Relaxed structures from a DFT study of one Mn atom on free-standing pristine monolayer h-BN

They can include metastable forms and reference structures, such as a clean host or a free molecule. Learned potentials proposed many of the starting structures, and made any amorphous part.

A slab (36 B, 1 Mn and 36 N atoms, net moment 3 μB), relaxed in r2SCAN+rVV10:
73
Lattice="14.9964 0 0 -7.4982 12.9873 0 0 0 14" pbc="T T F"
N 1.248 0.722 5.274
N 3.747 0.722 5.301
N 6.247 0.722 5.314
N 8.746 0.722 5.315
N 11.245 0.722 5.302
N 13.745 0.722 5.276
B -0.002 1.445 5.279
B 2.499 1.444 5.293
B 4.997 1.444 5.31
B 7.496 1.444 5.316
B 9.995 1.444 5.311
B 12.494 1.444 5.294
N -0.002 2.887 5.293
N 2.498 2.887 5.302
N 4.997 2.887 5.313
N 7.496 2.887 5.317
N 9.996 2.887 5.313
N 12.495 2.887 5.302
B -1.252 3.608 5.302
B 1.248 3.608 5.302
B 3.748 3.608 5.311
B 6.247 3.608 5.316
B 8.746 3.608 5.316
B 11.245 3.608 5.311
N -1.252 5.051 5.311
N 1.248 5.051 5.311
N 3.747 5.051 5.314
N 6.247 5.051 5.316
N 8.746 5.051 5.316
N 11.245 5.051 5.314
B -2.501 5.773 5.314
B -0.002 5.773 5.313
B 2.498 5.773 5.314
B 4.997 5.773 5.316
B 7.496 5.773 5.315
B 9.996 5.773 5.315
N -2.501 7.216 5.315
N -0.002 7.216 5.316
N 2.498 7.216 5.316
N 4.997 7.216 5.314
N 7.496 7.216 5.311
N 9.996 7.216 5.313
B -3.751 7.937 5.313
B -1.252 7.937 5.316
B 1.248 7.937 5.317
B 3.747 7.937 5.314
B 6.247 7.937 5.309
B 8.746 7.937 5.309
N -3.751 9.38 5.309
N -1.252 9.38 5.316
N 1.248 9.38 5.317
N 3.747 9.38 5.31
N 6.247 9.38 5.3
N 8.746 9.38 5.299
B -5.001 10.102 5.299
B -2.501 10.102 5.311
B -0.002 10.102 5.317
B 2.498 10.102 5.313
B 4.997 10.102 5.301
B 7.496 10.101 5.291
N -5.001 11.545 5.29
N -2.501 11.545 5.309
N -0.002 11.545 5.316
N 2.498 11.545 5.311
N 4.997 11.545 5.292
N 7.496 11.545 5.273
B -6.249 12.266 5.277
B -3.751 12.267 5.301
B -1.252 12.267 5.314
B 1.248 12.266 5.315
B 3.747 12.267 5.302
B 6.246 12.266 5.278
Mn -7.453 12.954 8.727

A slab (36 B, 1 Mn and 36 N atoms, net moment 3 μB), relaxed in r2SCAN+rVV10:
73
Lattice="14.9964 0 0 -7.4982 12.9873 0 0 0 14" pbc="T T F"
N 1.251 0.706 5.292
N 3.75 0.706 5.317
N 6.25 0.706 5.33
N 8.749 0.706 5.33
N 11.249 0.706 5.316
N 13.748 0.706 5.291
B 0.001 1.425 5.28
B 2.501 1.427 5.303
B 5 1.427 5.324
B 7.5 1.427 5.331
B 9.999 1.427 5.324
B 12.498 1.427 5.301
N 0.001 2.87 5.268
N 2.501 2.87 5.299
N 5 2.87 5.324
N 7.5 2.87 5.331
N 9.999 2.87 5.323
N 12.498 2.87 5.296
B -1.25 3.593 5.285
B 1.253 3.593 5.287
B 3.751 3.592 5.315
B 6.25 3.592 5.329
B 8.749 3.592 5.329
B 11.248 3.592 5.314
N -1.248 5.035 5.299
N 1.251 5.035 5.301
N 3.751 5.035 5.319
N 6.25 5.035 5.331
N 8.749 5.035 5.331
N 11.249 5.035 5.318
B -2.499 5.757 5.315
B 0.001 5.756 5.307
B 2.501 5.756 5.316
B 5 5.756 5.328
B 7.5 5.756 5.332
B 9.999 5.756 5.328
N -2.498 7.199 5.324
N 0.001 7.199 5.32
N 2.501 7.199 5.324
N 5 7.199 5.331
N 7.5 7.199 5.333
N 9.999 7.199 5.33
B -3.748 7.921 5.329
B -1.249 7.921 5.325
B 1.251 7.921 5.325
B 3.751 7.921 5.329
B 6.25 7.921 5.331
B 8.749 7.921 5.331
N -3.748 9.364 5.33
N -1.248 9.364 5.33
N 1.251 9.364 5.33
N 3.75 9.364 5.33
N 6.25 9.364 5.328
N 8.749 9.364 5.328
B -4.998 10.085 5.327
B -2.498 10.085 5.33
B 0.001 10.085 5.331
B 2.501 10.085 5.331
B 5 10.085 5.327
B 7.5 10.085 5.324
N -4.998 11.528 5.32
N -2.498 11.528 5.329
N 0.001 11.528 5.333
N 2.501 11.528 5.329
N 5 11.528 5.32
N 7.5 11.528 5.313
B -6.247 12.249 5.309
B -3.748 12.25 5.322
B -1.248 12.25 5.331
B 1.251 12.25 5.331
B 3.75 12.25 5.322
B 6.25 12.249 5.309
Mn -0.189 2.595 8.732

A slab (36 B, 1 Mn and 36 N atoms, net moment 3 μB), relaxed in r2SCAN+rVV10:
73
Lattice="14.9964 0 0 -7.4982 12.9873 0 0 0 14" pbc="T T F"
N 1.248 0.722 5.283
N 3.748 0.722 5.314
N 6.247 0.722 5.343
N 11.246 0.722 5.345
N 13.745 0.722 5.316
B -0.003 1.444 5.301
B 2.5 1.444 5.3
B 4.998 1.444 5.332
B 7.497 1.444 5.349
B 12.495 1.444 5.335
N -0.002 2.886 5.316
N 2.498 2.886 5.315
N 4.997 2.886 5.337
N 12.496 2.886 5.339
B -1.252 3.608 5.334
B 1.248 3.608 5.323
B 3.748 3.608 5.332
B 6.247 3.608 5.347
B 11.246 3.608 5.349
N -1.251 5.051 5.345
N 1.248 5.051 5.338
N 3.748 5.051 5.343
B -0.001 5.773 5.345
B 2.498 5.773 5.344
B 4.998 5.773 5.349
N 7.497 7.215 5.35
B -3.751 7.937 5.349
B 6.247 7.937 5.349
B 8.747 7.937 5.347
N -3.751 9.38 5.342
N 6.247 9.38 5.343
N 8.747 9.38 5.337
B -5 10.101 5.332
B -2.501 10.101 5.344
B 4.997 10.101 5.344
B 7.497 10.101 5.332
N -5 11.544 5.314
N -2.501 11.545 5.337
N 4.998 11.545 5.339
N 7.497 11.544 5.315
B -6.25 12.264 5.3
B -3.75 12.266 5.321
B -1.251 12.266 5.344
B 3.748 12.266 5.345
B 6.247 12.266 5.323
N 8.747 0.722 5.352
B 9.996 1.444 5.351
N 7.497 2.886 5.351
N 9.996 2.886 5.352
B 8.747 3.608 5.353
N 6.247 5.051 5.35
N 8.747 5.051 5.354
N 11.246 5.051 5.352
B -2.501 5.773 5.35
B 7.497 5.772 5.352
B 9.996 5.772 5.353
N -2.501 7.215 5.351
N -0.001 7.215 5.351
N 2.498 7.215 5.35
N 4.998 7.215 5.351
N 9.996 7.215 5.35
B -1.251 7.937 5.351
B 1.248 7.937 5.352
B 3.748 7.937 5.351
N -1.251 9.38 5.35
N 1.248 9.38 5.353
N 3.748 9.38 5.35
B -0.001 10.102 5.351
B 2.498 10.102 5.352
N -0.001 11.545 5.35
N 2.498 11.545 5.351
B 1.248 12.266 5.352
Mn 1.253 0.704 8.717

A slab (36 B, 1 Mn and 36 N atoms, net moment 3 μB), relaxed in r2SCAN+rVV10:
73
Lattice="14.9964 0 0 -7.4982 12.9873 0 0 0 14" pbc="T T F"
N 1.24 0.726 5.279
N 3.74 0.726 5.306
N 6.239 0.726 5.326
N 8.739 0.726 5.331
N 11.238 0.726 5.325
N 13.738 0.726 5.304
B -0.011 1.449 5.293
B 2.492 1.449 5.294
B 4.99 1.448 5.318
B 7.489 1.448 5.329
B 9.988 1.448 5.329
B 12.487 1.448 5.318
N -0.009 2.891 5.305
N 2.49 2.891 5.305
N 4.99 2.891 5.32
N 7.489 2.891 5.328
N 9.988 2.891 5.329
N 12.488 2.891 5.321
B -1.26 3.613 5.319
B 1.24 3.613 5.311
B 3.741 3.613 5.317
B 6.24 3.612 5.326
B 8.739 3.612 5.329
B 11.238 3.612 5.328
N -1.259 5.055 5.326
N 1.241 5.055 5.322
N 3.74 5.055 5.324
N 6.239 5.055 5.327
N 8.739 5.055 5.329
N 11.238 5.055 5.329
B -2.509 5.777 5.329
B -0.009 5.777 5.326
B 2.49 5.777 5.325
B 4.99 5.777 5.327
B 7.489 5.777 5.328
B 9.988 5.777 5.33
N -2.509 7.22 5.331
N -0.009 7.22 5.33
N 2.49 7.22 5.329
N 4.99 7.22 5.328
N 7.489 7.22 5.327
N 9.988 7.22 5.329
B -3.758 7.941 5.329
B -1.259 7.941 5.331
B 1.24 7.941 5.331
B 3.74 7.941 5.329
B 6.239 7.941 5.327
B 8.739 7.941 5.326
N -3.758 9.384 5.326
N -1.259 9.384 5.331
N 1.241 9.384 5.332
N 3.74 9.384 5.329
N 6.239 9.384 5.323
N 8.739 9.384 5.32
B -5.008 10.105 5.318
B -2.509 10.106 5.327
B -0.009 10.106 5.332
B 2.49 10.106 5.33
B 4.99 10.106 5.325
B 7.489 10.105 5.317
N -5.008 11.549 5.306
N -2.509 11.549 5.323
N -0.009 11.549 5.331
N 2.49 11.549 5.33
N 4.99 11.549 5.321
N 7.489 11.549 5.304
B -6.258 12.268 5.293
B -3.758 12.27 5.312
B -1.259 12.27 5.327
B 1.241 12.27 5.331
B 3.74 12.27 5.326
B 6.239 12.27 5.31
Mn 1.189 0.756 8.721

A slab (36 B, 1 Mn and 36 N atoms, net moment 3 μB), relaxed in r2SCAN+rVV10:
73
Lattice="14.9964 0 0 -7.4982 12.9873 0 0 0 14" pbc="T T F"
Mn -6.309 12.375 5.254
N 1.24 0.723 8.743
N 3.74 0.722 8.718
N 6.239 0.722 8.699
N 8.738 0.722 8.693
N 11.238 0.722 8.699
N 13.737 0.722 8.719
B -0.01 1.445 8.725
B 2.491 1.445 8.724
B 4.99 1.444 8.704
B 7.489 1.444 8.693
B 9.988 1.444 8.694
B 12.487 1.444 8.704
N -0.01 2.887 8.711
N 2.49 2.887 8.711
N 4.989 2.887 8.699
N 7.489 2.887 8.692
N 9.988 2.887 8.692
N 12.487 2.887 8.699
B -1.259 3.609 8.701
B 1.24 3.608 8.706
B 3.74 3.609 8.701
B 6.239 3.608 8.694
B 8.738 3.608 8.691
B 11.238 3.608 8.694
N -1.259 5.051 8.695
N 1.24 5.051 8.697
N 3.74 5.051 8.696
N 6.239 5.051 8.693
N 8.738 5.051 8.692
N 11.238 5.051 8.693
B -2.509 5.773 8.694
B -0.01 5.773 8.695
B 2.49 5.773 8.695
B 4.989 5.773 8.694
B 7.489 5.773 8.694
B 9.988 5.773 8.694
N -2.509 7.216 8.695
N -0.01 7.216 8.693
N 2.49 7.216 8.693
N 4.989 7.216 8.696
N 7.489 7.216 8.7
N 9.988 7.216 8.699
B -3.759 7.937 8.701
B -1.259 7.938 8.695
B 1.24 7.938 8.693
B 3.74 7.938 8.695
B 6.239 7.937 8.702
B 8.738 7.937 8.705
N -3.759 9.381 8.71
N -1.259 9.381 8.697
N 1.24 9.381 8.693
N 3.74 9.381 8.698
N 6.239 9.381 8.711
N 8.738 9.381 8.719
B -5.008 10.101 8.723
B -2.509 10.102 8.705
B -0.01 10.102 8.695
B 2.49 10.102 8.695
B 4.989 10.102 8.706
B 7.489 10.101 8.724
N -5.008 11.545 8.741
N -2.509 11.545 8.71
N -0.01 11.545 8.695
N 2.49 11.545 8.695
N 4.989 11.545 8.711
N 7.489 11.545 8.742
B -6.258 12.266 8.746
B -3.758 12.267 8.723
B -1.259 12.267 8.7
B 1.24 12.267 8.693
B 3.739 12.267 8.701
B 6.238 12.267 8.724

A slab (36 B and 36 N atoms), relaxed in r2SCAN+rVV10:
72
Lattice="14.9964 0 0 -7.4982 12.9873 0 0 0 14" pbc="T T F"
N 1.248 0.722 13.989
N 3.747 0.722 13.977
N 6.247 0.722 13.968
N 8.746 0.722 13.968
N 11.245 0.722 13.979
N 13.745 0.722 13.99
B -0.002 1.444 13.989
B 2.498 1.444 13.982
B 4.997 1.444 13.971
B 7.496 1.444 13.966
B 9.996 1.444 13.972
B 12.495 1.444 13.983
N -0.002 2.887 13.984
N 2.498 2.887 13.978
N 4.997 2.887 13.969
N 7.496 2.887 13.965
N 9.996 2.887 13.969
N 12.495 2.887 13.979
B -1.252 3.608 13.978
B 1.248 3.608 13.978
B 3.747 3.608 13.972
B 6.247 3.608 13.965
B 8.746 3.608 13.965
B 11.245 3.608 13.972
N -1.252 5.051 13.972
N 1.248 5.051 13.972
N 3.747 5.051 13.968
N 6.247 5.051 13.964
N 8.746 5.051 13.964
N 11.245 5.051 13.968
B -2.501 5.773 13.968
B -0.002 5.773 13.97
B 2.497 5.773 13.969
B 4.997 5.773 13.966
B 7.496 5.773 13.965
B 9.996 5.773 13.966
N -2.501 7.216 13.965
N -0.002 7.216 13.965
N 2.498 7.216 13.966
N 4.997 7.216 13.967
N 7.496 7.216 13.968
N 9.996 7.216 13.967
B -3.751 7.937 13.967
B -1.252 7.937 13.965
B 1.248 7.937 13.965
B 3.747 7.937 13.968
B 6.247 7.937 13.97
B 8.746 7.937 13.97
N -3.751 9.38 13.97
N -1.252 9.38 13.965
N 1.248 9.38 13.965
N 3.747 9.38 13.971
N 6.247 9.38 13.977
N 8.746 9.38 13.976
B -5.001 10.102 13.976
B -2.501 10.102 13.968
B -0.002 10.102 13.965
B 2.498 10.102 13.97
B 4.997 10.102 13.977
B 7.496 10.102 13.98
N -5.001 11.545 13.981
N -2.501 11.545 13.97
N -0.002 11.545 13.966
N 2.497 11.545 13.972
N 4.997 11.545 13.983
N 7.496 11.545 13.988
B -6.25 12.266 13.986
B -3.751 12.266 13.977
B -1.252 12.267 13.968
B 1.248 12.266 13.969
B 3.747 12.266 13.978
B 6.247 12.267 13.988
